Relaxed surfaces of Rh5Ge3 (Pbam)

Miller indices refer to the conventional cell with roughly a = 5.4 Å, b = 10.3 Å, c = 4.0 Å. A slab's termination, or an adsorbate's site, needn't be the most stable one. Unless it was free, the lattice is the bulk crystal's, which may come from another functional.

A (100) slab (12 Ge and 20 Rh atoms), relaxed in r2SCAN:
32
Lattice="3.943 0 0 0 10.4967 0 0 0 24.3611" pbc="T T F"
Rh 0 2.482 7.316
Rh 1.972 9.201 7.547
Ge 1.972 6.755 7.739
Ge 0 0.079 7.941
Ge 1.972 3.643 8.032
Rh 0 5.254 8.416
Rh 1.972 1.216 8.899
Rh 0 7.97 9.015
Rh 0 2.917 9.952
Ge 1.972 8.999 10.077
Rh 1.972 6.432 10.169
Rh 0 10.493 10.63
Ge 0 5.163 10.914
Ge 1.972 1.734 11.245
Rh 0 7.498 11.747
Rh 1.972 4.141 11.898
Rh 1.972 9.39 12.463
Rh 0 2.249 12.615
Ge 1.972 6.983 13.116
Ge 0 10.412 13.447
Rh 0 5.245 13.731
Rh 1.972 1.184 14.192
Ge 1.972 3.751 14.284
Rh 0 8.166 14.409
Rh 0 2.722 15.346
Rh 1.972 6.465 15.462
Rh 0 0.006 15.945
Ge 1.972 8.891 16.329
Ge 0 5.327 16.42
Ge 1.972 1.506 16.622
Rh 1.972 3.952 16.814
Rh 0 7.731 17.045

A (041) slab (30 Ge and 50 Rh atoms), relaxed in r2SCAN:
80
Lattice="5.4825 0 0 0 18.9457 0 0 0 23.6995" pbc="T T F"
Ge 4.953 3.728 7.27
Rh 3.592 8.617 7.332
Ge 3.271 13.201 7.27
Rh 4.632 18.09 7.332
Ge 2.9 6.258 7.405
Ge 5.324 15.731 7.405
Rh 0.817 1.423 7.469
Rh 1.924 10.896 7.469
Rh 5.416 6.24 7.603
Ge 0.503 8.88 7.631
Rh 2.807 15.713 7.603
Ge 2.238 18.352 7.631
Rh 3.561 1.786 7.812
Rh 1.785 4.099 7.847
Rh 4.663 11.259 7.812
Rh 0.957 13.572 7.847
Rh 1.885 7.534 9.302
Rh 0.857 17.007 9.302
Ge 4.983 0.398 9.369
Ge 3.24 9.871 9.369
Rh 3.679 5.247 9.587
Rh 4.544 14.719 9.587
Ge 2.837 2.945 9.755
Rh 5.422 2.869 9.8
Ge 0.648 5.382 9.777
Rh 2.802 12.342 9.8
Ge 5.386 12.418 9.755
Ge 2.093 14.855 9.777
Rh 1.854 0.713 9.883
Rh 4.629 7.903 9.86
Rh 0.887 10.186 9.883
Rh 3.594 17.376 9.86
Rh 1.88 4.177 11.574
Ge 3.291 6.627 11.574
Rh 0.862 13.649 11.574
Ge 4.932 16.1 11.574
Rh 0.868 6.803 11.82
Ge 0 9.098 11.85
Rh 2.741 9.098 11.85
Rh 1.873 16.276 11.82
Rh 0 18.571 11.85
Ge 2.741 18.571 11.85
Rh 3.61 1.921 11.879
Rh 4.614 11.393 11.879
Ge 0.55 2.096 12.126
Rh 4.621 4.547 12.126
Ge 2.191 11.569 12.126
Rh 3.603 14.02 12.126
Rh 1.888 0.82 13.839
Rh 4.596 8.01 13.816
Rh 0.853 10.293 13.839
Rh 3.628 17.483 13.816
Ge 3.39 3.342 13.923
Ge 0.096 5.779 13.945
Rh 2.681 5.855 13.899
Ge 4.834 12.814 13.923
Rh 0.061 15.327 13.899
Ge 2.645 15.251 13.945
Rh 0.938 3.477 14.113
Rh 1.803 12.95 14.113
Ge 2.242 8.326 14.331
Ge 0.499 17.799 14.331
Rh 4.626 1.189 14.397
Rh 3.598 10.662 14.397
Rh 4.526 4.625 15.852
Rh 0.82 6.937 15.888
Rh 3.698 14.097 15.852
Rh 1.922 16.41 15.888
Rh 2.675 2.483 16.096
Ge 4.979 9.317 16.068
Rh 0.066 11.956 16.096
Ge 3.245 18.79 16.068
Rh 3.559 7.3 16.23
Rh 4.665 16.773 16.23
Ge 0.159 2.465 16.294
Ge 2.583 11.938 16.294
Rh 0.85 0.106 16.368
Ge 2.212 4.995 16.43
Rh 1.891 9.579 16.368
Ge 0.529 14.468 16.43

A (120) slab (36 Ge and 60 Rh atoms), relaxed in r2SCAN:
96
Lattice="7.886 0 0 0 15.1793 0 0 0 25.7136" pbc="T T F"
Rh 0 1.314 7.421
Ge 0 9.332 7.732
Ge 1.973 12.111 7.656
Ge 5.913 12.111 7.656
Rh 0 13.692 7.67
Rh 3.943 13.76 7.732
Ge 2.084 0.199 7.817
Ge 5.802 0.199 7.817
Ge 0 3.498 8.445
Rh 3.943 6.639 8.448
Rh 0 7.072 8.432
Rh 2.192 9.711 8.444
Rh 5.694 9.711 8.444
Ge 3.943 4.129 8.735
Rh 2.151 2.33 9.053
Rh 5.735 2.33 9.053
Rh 0 11.514 9.287
Rh 1.727 5 9.353
Rh 6.159 5 9.353
Rh 3.943 11.623 9.396
Ge 2.042 7.454 9.688
Ge 5.844 7.454 9.688
Rh 1.906 13.604 9.66
Rh 5.98 13.604 9.66
Rh 3.943 0.36 9.839
Rh 0 0.56 9.948
Rh 0 8.912 10.496
Rh 3.943 8.864 10.503
Ge 1.971 10.744 10.629
Ge 5.915 10.744 10.629
Rh 0 3.22 10.966
Rh 3.943 3.118 11.066
Rh 3.943 6.052 11.102
Ge 3.943 13.501 11.134
Ge 2.017 1.134 11.2
Ge 5.869 1.134 11.2
Rh 0 6.202 11.152
Ge 0 13.576 11.194
Ge 1.956 4.551 11.733
Ge 5.93 4.551 11.733
Rh 0 11.298 12.145
Rh 3.943 11.272 12.202
Rh 1.97 9.315 12.555
Rh 5.916 9.315 12.555
Rh 2.003 13.329 12.596
Rh 5.883 13.329 12.596
Rh 3.943 0.364 12.824
Ge 3.943 7.886 12.83
Rh 0 0.298 12.889
Ge 0 7.955 12.884
Rh 1.94 2.512 13.117
Rh 5.946 2.512 13.117
Rh 1.973 6.527 13.159
Rh 5.913 6.527 13.159
Rh 0 4.569 13.511
Rh 3.943 4.543 13.569
Ge 1.987 11.29 13.98
Ge 5.9 11.29 13.98
Ge 3.943 2.265 14.519
Ge 1.926 14.707 14.513
Ge 5.96 14.707 14.513
Ge 0 2.341 14.58
Rh 3.943 9.639 14.561
Rh 0 9.79 14.612
Rh 0 12.723 14.648
Rh 3.943 12.621 14.747
Ge 1.972 5.097 15.085
Ge 5.914 5.097 15.085
Rh 3.943 6.929 15.218
Rh 0 6.977 15.21
Rh 3.943 0.102 15.766
Rh 0 0.302 15.875
Ge 1.901 8.388 16.026
Ge 5.985 8.388 16.026
Rh 2.037 2.237 16.054
Rh 5.849 2.237 16.054
Rh 0 4.218 16.318
Rh 3.943 4.327 16.427
Rh 2.216 10.841 16.361
Rh 5.67 10.841 16.361
Rh 1.792 13.511 16.66
Rh 6.094 13.511 16.66
Ge 0 11.712 16.979
Rh 1.751 6.131 17.27
Rh 6.135 6.131 17.27
Rh 3.943 8.769 17.282
Rh 0 9.202 17.266
Ge 3.943 12.344 17.268
Ge 1.859 0.463 17.897
Ge 6.027 0.463 17.897
Rh 0 2.081 17.981
Rh 3.943 2.149 18.044
Ge 3.943 6.509 17.982
Ge 1.97 3.73 18.058
Ge 5.916 3.73 18.058
Rh 3.943 14.527 18.293

A (110) slab (18 Ge and 30 Rh atoms), relaxed in r2SCAN with the first 16 atoms held:
48
Lattice="3.943 0 0 0 11.8422 0 0 0 27.9607" pbc="T T F"
Ge 1.972 1.639 12.03
Rh 1.972 10.404 12.126
Rh 0 3.486 12.62
Ge 1.972 8.026 12.922
Rh 0 0.424 13.232
Rh 0 6.345 13.232
Ge 1.972 4.665 13.542
Rh 0 9.205 13.844
Rh 1.972 2.286 14.338
Ge 1.972 11.052 14.434
Rh 0 4.094 15.395
Rh 1.972 6.189 15.392
Ge 0 1.693 15.662
Ge 0 7.614 15.662
Rh 1.972 9.04 15.931
Rh 0 11.135 15.928
Ge 1.972 10.811 7.293
Rh 1.972 8.247 7.436
Rh 0 0.807 7.85
Ge 1.972 5.659 8.041
Ge 1.972 2.243 8.45
Rh 0 4 8.491
Rh 0 9.915 8.561
Rh 0 6.826 8.92
Rh 1.972 11.737 9.554
Ge 1.972 8.549 9.717
Rh 0 1.617 10.521
Rh 1.972 3.603 10.52
Ge 0 5.074 10.74
Ge 0 11.035 10.84
Rh 1.972 6.469 11.049
Rh 0 8.576 11.159
Rh 1.972 1.046 17.008
Ge 1.972 4.281 16.961
Rh 0 5.957 17.549
Rh 0 2.971 17.891
Rh 0 8.829 17.909
Ge 1.972 10.515 17.872
Ge 1.972 7.103 18.718
Rh 0 11.784 18.727
Ge 1.972 1.896 19.274
Rh 1.972 4.597 19.427
Rh 1.972 9.205 19.965
Rh 0 7.003 20.148
Rh 0 2.376 20.563
Rh 1.972 0.043 20.792
Ge 0 4.738 20.802
Ge 0 10.38 20.793

A (010) slab (12 Ge and 20 Rh atoms), relaxed in r2SCAN:
32
Lattice="5.4825 0 0 0 7.886 0 0 0 24.8367" pbc="T T F"
Ge 3.141 0 7.406
Rh 0.091 0 7.553
Rh 3.601 2.11 8.41
Rh 3.601 5.776 8.41
Ge 0.558 2.112 8.679
Ge 0.558 5.774 8.679
Rh 1.896 3.943 9.499
Rh 1.913 0 9.555
Rh 4.613 0 10.078
Rh 4.645 3.943 10.211
Ge 3.26 1.979 10.812
Ge 3.26 5.907 10.812
Rh 0.879 1.953 11.254
Rh 0.879 5.933 11.254
Rh 2.826 0 12.374
Ge 5.436 0 12.383
Ge 0.046 3.943 12.454
Rh 2.656 3.943 12.463
Rh 4.603 1.99 13.583
Rh 4.603 5.896 13.583
Ge 2.222 1.964 14.025
Ge 2.222 5.922 14.025
Rh 0.837 0 14.626
Rh 0.869 3.943 14.759
Rh 3.586 0 15.338
Rh 3.569 3.943 15.282
Ge 4.924 1.831 16.158
Ge 4.924 6.055 16.158
Rh 1.881 1.833 16.427
Rh 1.881 6.053 16.427
Rh 5.392 3.943 17.283
Ge 2.342 3.943 17.431

A (121) slab (24 Ge and 40 Rh atoms), relaxed in r2SCAN with the first 24 atoms held:
64
Lattice="6.7531 0 0 -2.1486 12.2951 0 0 0 25.2715" pbc="T T F"
Rh 1.804 3.513 10.944
Rh 3.741 5.639 11.028
Rh -0.422 6.883 11.124
Ge -0.077 1.98 11.269
Rh 2.225 8.128 11.269
Rh 4.872 9.373 11.414
Rh 0.71 10.617 11.511
Rh 4.796 0.448 11.595
Rh 5.966 4.168 12.005
Ge 1.483 5.747 12.036
Ge 3.709 3.221 12.371
Rh 2.149 1.147 12.636
Ge 4.451 7.295 12.636
Ge -1.56 11.368 12.901
Ge 0.666 8.842 13.235
Rh 2.936 10.421 13.266
Rh 6.255 1.846 13.677
Rh 1.438 3.972 13.76
Rh 4.029 5.216 13.857
Ge 4.374 0.314 14.002
Rh -0.077 6.461 14.002
Rh 2.57 7.706 14.147
Rh 5.161 8.95 14.244
Rh 0.345 11.076 14.328
Ge 5.147 2.632 7.54
Rh -0.06 4.54 7.603
Ge -1.493 12.083 7.845
Rh 2.986 1.573 7.953
Rh 4.049 4.944 8.153
Rh -0.745 7.136 8.369
Ge 2.033 3.752 8.465
Rh 1.917 8.85 8.616
Rh 4.592 9.83 8.685
Rh 0.546 11.206 8.744
Rh 5.148 0.082 8.799
Rh 0.347 2.005 8.838
Ge 3.66 7.288 8.753
Rh 1.601 6.028 9.346
Ge 5.878 4.993 9.726
Ge -0.133 9.013 9.789
Rh 4.502 2.751 10.006
Ge 2.833 0.834 10.235
Ge 2.886 10.45 10.324
Rh -1.526 12.051 10.527
Rh 3.691 2.51 14.765
Ge 5.983 4.1 14.827
Ge 1.425 1.533 15.066
Rh 4.444 11.823 15.236
Ge 2.298 5.555 15.477
Ge 2.816 9.676 15.665
Rh 0.583 8.669 15.877
Ge 5.175 7.292 16.234
Rh 4.066 0.093 16.439
Rh 5.923 2.133 16.539
Rh 1.655 3.488 16.585
Rh 4.465 4.657 16.642
Rh 0.355 6.032 16.773
Rh 2.86 7.429 16.828
Ge 0.151 10.801 16.843
Rh 4.794 9.658 17
Rh 1.472 0.724 17.319
Ge 3.566 2.311 17.384
Ge 3.923 11.912 17.674
Ge -0.279 4.038 17.941

A (101) slab (24 Ge and 40 Rh atoms), relaxed in r2SCAN:
64
Lattice="6.7531 0 0 0 10.4967 0 0 0 27.6955" pbc="T T F"
Rh 6.303 9.842 7.467
Rh 3.687 8.162 7.973
Ge 4.114 0.042 8.07
Ge 0.569 1.408 8.055
Ge 1.341 8.497 8.328
Rh 4.424 5.435 8.596
Rh 5.17 2.162 8.827
Rh 1.787 6.157 8.871
Rh 2.553 1.327 9.326
Ge 2.925 3.732 9.39
Rh 6.034 7.676 9.377
Ge 6.536 5.19 9.645
Rh 0.022 10.489 10.073
Ge 3.657 7.044 10.15
Rh 0.664 3.034 10.3
Rh 4.058 9.576 10.372
Rh 1.529 8.177 10.934
Rh 4.831 3.937 10.973
Ge 5.07 1.478 11.156
Ge 2.096 0.032 11.419
Rh 2.235 5.186 11.546
Ge 5.932 8.715 11.686
Rh 6.313 6.238 11.9
Rh 2.835 2.282 12.017
Rh 3.756 7.539 12.501
Rh 0.262 1.224 12.6
Ge 0.525 3.693 12.689
Ge 4.353 5.227 13.024
Rh 4.387 0.013 13.098
Ge 1.434 6.895 13.299
Rh 1.776 9.356 13.533
Rh 5.029 2.961 13.619
Rh 5.945 8.209 14.076
Rh 2.445 4.108 14.163
Ge 2.786 1.647 14.396
Rh 6.587 5.261 14.598
Ge 6.62 10.475 14.671
Ge 3.696 8.942 15.007
Rh 3.959 6.472 15.095
Rh 0.465 2.291 15.195
Rh 1.385 7.53 15.679
Rh 4.66 0.989 15.796
Ge 5.041 3.467 16.009
Rh 1.986 10.434 16.149
Ge 2.124 5.28 16.276
Ge 5.904 6.726 16.54
Rh 6.143 9.185 16.722
Rh 2.692 2.929 16.762
Rh 0.162 4.328 17.323
Rh 3.557 8.282 17.396
Ge 0.563 1.796 17.545
Rh 4.198 5.241 17.623
Ge 4.438 10.438 18.051
Rh 4.94 2.428 18.318
Ge 1.295 8.98 18.306
Rh 1.667 6.576 18.369
Rh 2.433 0.908 18.824
Rh 5.804 7.41 18.868
Rh 6.55 0.187 19.1
Ge 2.88 3.249 19.367
Ge 0.106 5.291 19.625
Ge 3.651 6.657 19.641
Rh 0.533 2.914 19.723
Rh 4.671 4.594 20.228

A (111) slab (24 Ge and 40 Rh atoms), relaxed in r2SCAN with the first 24 atoms held:
64
Lattice="6.7531 0 0 2.3022 10.974 0 0 0 26.5875" pbc="T T F"
Rh 1.804 5.022 11.066
Rh 0.633 1.317 11.595
Ge 8.236 7.459 11.568
Ge 6.676 3.619 11.763
Ge 4.451 9.106 11.763
Rh 5.966 5.922 11.931
Ge 7.419 10.754 11.958
Rh 4.796 2.217 12.46
Ge 3.709 5.096 12.52
Rh 2.859 0.137 12.908
Rh 2.57 9.882 13.124
Rh 2.149 3.153 13.294
Rh 6.676 8.64 13.294
Rh 4.029 7.397 13.464
Rh 1.438 6.168 13.679
Ge 0.589 1.209 14.067
Rh 6.255 4.089 14.128
Ge 5.934 6.525 14.63
Rh 5.084 0.383 14.657
Ge 4.374 2.686 14.825
Ge 2.149 8.173 14.825
Rh 3.664 4.988 14.993
Ge 5.116 9.82 15.02
Rh 2.493 1.283 15.522
Rh 6.624 5.233 7.57
Rh 2.094 9.971 7.689
Rh 5.84 7.909 7.779
Ge 5.06 3.404 7.992
Rh 3.972 5.737 8.049
Ge 3.523 8.178 8.267
Rh 2.93 2.377 8.639
Ge 1.968 4.618 8.591
Ge 6.67 10.017 8.574
Ge 0.763 0.818 8.825
Rh 1.504 7.051 8.959
Rh 7.013 3.086 9.385
Ge 5.85 6.193 9.547
Rh 5.162 1.012 9.781
Rh 4.899 10.864 10.038
Rh 4.468 4.056 10.365
Rh 2.287 9.562 10.377
Rh 6.353 8.457 10.454
Rh 3.76 7.083 10.609
Ge 2.892 2.142 11.017
Ge 1.435 4.061 15.571
Rh 2.792 10.212 16.01
Rh 6.539 2.25 16.209
Rh 4.299 7.682 16.192
Rh 6.966 8.77 16.172
Rh 1.758 6.345 16.444
Rh 5.905 5.224 16.764
Ge 5.045 0.106 17.146
Rh 3.998 3.257 17.239
Rh 5.039 10.308 17.571
Ge 3.696 5.63 17.809
Ge 2.339 1.697 17.993
Rh 1.361 3.979 17.974
Ge 6.851 7.017 18.072
Ge 2.884 9.212 18.373
Rh 0.221 0.681 18.481
Ge 5.974 2.955 18.528
Rh 7.246 9.305 18.821
Rh 4.788 7.792 18.86
Rh 2.224 6.979 19.108

A (130) slab (24 Ge and 40 Rh atoms), relaxed in r2SCAN with the first 26 atoms held:
64
Lattice="3.943 0 0 0 19.5115 0 0 0 26.1377" pbc="T T F"
Rh 0 8.769 11.013
Rh 1.972 15.235 11.118
Ge 1.972 10.251 11.225
Ge 1.972 6.874 11.421
Ge 0 4.109 11.594
Ge 0 13.864 11.594
Ge 1.972 1.344 11.767
Ge 1.972 17.478 11.963
Rh 1.972 12.494 12.07
Rh 0 18.96 12.175
Rh 0 2.16 13.021
Rh 1.972 4.254 13.037
Rh 0 6.42 13.069
Rh 1.972 8.585 13.1
Rh 0 10.679 13.117
Rh 0 16.175 13.069
Rh 0 13.391 13.962
Rh 1.972 0.345 14.067
Ge 1.972 14.872 14.175
Ge 1.972 11.495 14.371
Ge 0 8.73 14.544
Ge 0 18.486 14.544
Ge 1.972 5.965 14.716
Ge 1.972 2.588 14.913
Rh 1.972 17.116 15.02
Rh 0 4.07 15.125
Rh 0 1.409 7.378
Rh 1.972 18.89 7.385
Rh 0 16.793 7.618
Ge 1.972 2.492 8.063
Rh 0 4.081 8.214
Ge 1.972 5.582 8.268
Ge 0 9.06 8.501
Ge 1.972 15.901 8.641
Rh 1.972 10.467 8.7
Ge 0 18.977 8.749
Ge 1.972 12.829 9.007
Rh 1.972 7.775 9.17
Rh 0 14.334 9.209
Rh 1.972 3.837 10.146
Rh 0 6 10.139
Rh 0 1.749 10.201
Rh 1.972 19.089 10.151
Rh 0 11.698 10.251
Rh 0 16.971 10.255
Rh 0 1.134 15.902
Rh 0 6.783 15.967
Rh 1.972 8.927 15.985
Rh 0 11.058 15.952
Rh 1.972 13.231 15.984
Rh 0 15.35 16.085
Rh 1.972 5.088 16.944
Rh 0 18.004 16.929
Ge 1.972 0.031 17.095
Rh 1.972 2.389 17.416
Ge 0 13.356 17.441
Ge 1.972 16.402 17.352
Ge 0 3.79 17.681
Rh 0 8.813 17.883
Ge 1.972 10.368 17.993
Ge 1.972 7.327 18.155
Rh 1.972 14.324 18.459
Rh 0 6.067 18.632
Rh 0 11.475 18.76
